Relaxed structures: Pmmn Ag3Sn(001) on P42/mnm SnO2(101)

1 cell of Ag3Sn(001) on 1 of SnO2(101), with [100] along [010]; the film is strained by −0.2% and −4.8% in the plane and +3.4% along its normal. The learned potential PET-MAD placed the film on the substrate, for up to three pairs of terminations. DFT then relaxed up to 6 Å on each side of the interface, with the rest of the substrate held and the rest of the film rigid, and the same atoms of each slab alone.

The interface (18 Ag, 28 O and 20 Sn atoms), relaxed in r2SCAN+rVV10:
66
Lattice="4.7519 0 0 0 5.7317 0 0 0 48" pbc="T T F"
O 0.876 0.989 7.28
O 1.494 3.851 7.279
Sn 2.195 2.227 8.152
Sn 0.182 5.092 8.153
O 3.286 0.513 8.851
O 3.84 3.379 8.853
O 1.455 2.027 10.034
O 0.92 4.892 10.035
Sn 2.407 0.357 10.76
Sn 4.72 3.222 10.76
O 3.825 1.568 11.581
O 3.3 4.433 11.579
O 1.452 0.232 12.608
O 0.923 3.098 12.608
Sn 0 1.436 13.42
Sn 2.376 4.302 13.42
O 3.3 2.64 14.232
O 3.828 5.506 14.232
O 0.923 1.306 15.265
O 1.452 4.172 15.265
Sn 2.376 2.51 16.077
Sn 0 5.376 16.077
O 3.3 0.848 16.889
O 3.828 3.714 16.889
O 1.452 2.38 17.922
O 0.923 5.246 17.922
Sn 2.376 0.718 18.734
Sn 0 3.584 18.734
O 3.828 1.922 19.546
O 3.3 4.788 19.546
O 1.453 0.587 20.577
O 0.919 3.448 20.571
Sn 0.008 1.78 21.388
Sn 2.362 4.656 21.377
O 3.813 0.123 22.209
O 3.296 2.986 22.161
O 1.449 4.508 23.224
O 0.864 1.686 23.259
Sn 2.434 2.826 23.986
Sn 4.668 5.652 24.069
O 3.148 1.144 24.902
O 3.81 4.001 24.946
Sn 1.581 0.474 26.357
Ag 1.267 3.312 26.613
Ag 3.832 1.789 27.493
Ag 3.665 4.641 27.477
Ag 1.42 1.858 29.105
Ag 1.341 4.737 29.132
Ag 3.767 0.408 30.031
Sn 3.779 3.275 30.092
Sn 1.405 0.406 31.772
Ag 1.404 3.271 31.864
Ag 3.779 1.833 32.754
Ag 3.781 4.71 32.757
Ag 1.404 1.845 34.444
Ag 1.404 4.699 34.444
Ag 3.78 0.405 35.336
Sn 3.781 3.271 35.429
Sn 1.405 0.407 37.085
Ag 1.403 3.271 37.214
Ag 3.78 1.853 38.072
Ag 3.782 4.69 38.071
Ag 1.407 1.852 39.806
Ag 1.409 4.69 39.805
Ag 3.783 0.404 40.554
Sn 3.783 3.271 40.765

The strained slab of Pmmn Ag3Sn(001) alone (18 Ag and 6 Sn atoms), relaxed in r2SCAN+rVV10:
24
Lattice="4.7519 0 0 0 5.7317 0 0 0 28" pbc="T T F"
Sn 1.405 0.373 6.796
Ag 1.405 3.24 7.074
Ag 3.781 1.79 7.81
Ag 3.781 4.688 7.814
Ag 1.405 1.796 9.53
Ag 1.404 4.689 9.532
Ag 3.78 0.377 10.396
Sn 3.78 3.243 10.486
Sn 1.403 0.382 12.17
Ag 1.403 3.248 12.262
Ag 3.778 1.809 13.152
Ag 3.78 4.686 13.155
Ag 1.403 1.821 14.842
Ag 1.403 4.675 14.842
Ag 3.778 0.381 15.733
Sn 3.78 3.247 15.827
Sn 1.403 0.383 17.482
Ag 1.401 3.247 17.612
Ag 3.779 1.829 18.47
Ag 3.781 4.666 18.468
Ag 1.406 1.829 20.204
Ag 1.407 4.666 20.203
Ag 3.781 0.38 20.952
Sn 3.782 3.248 21.163
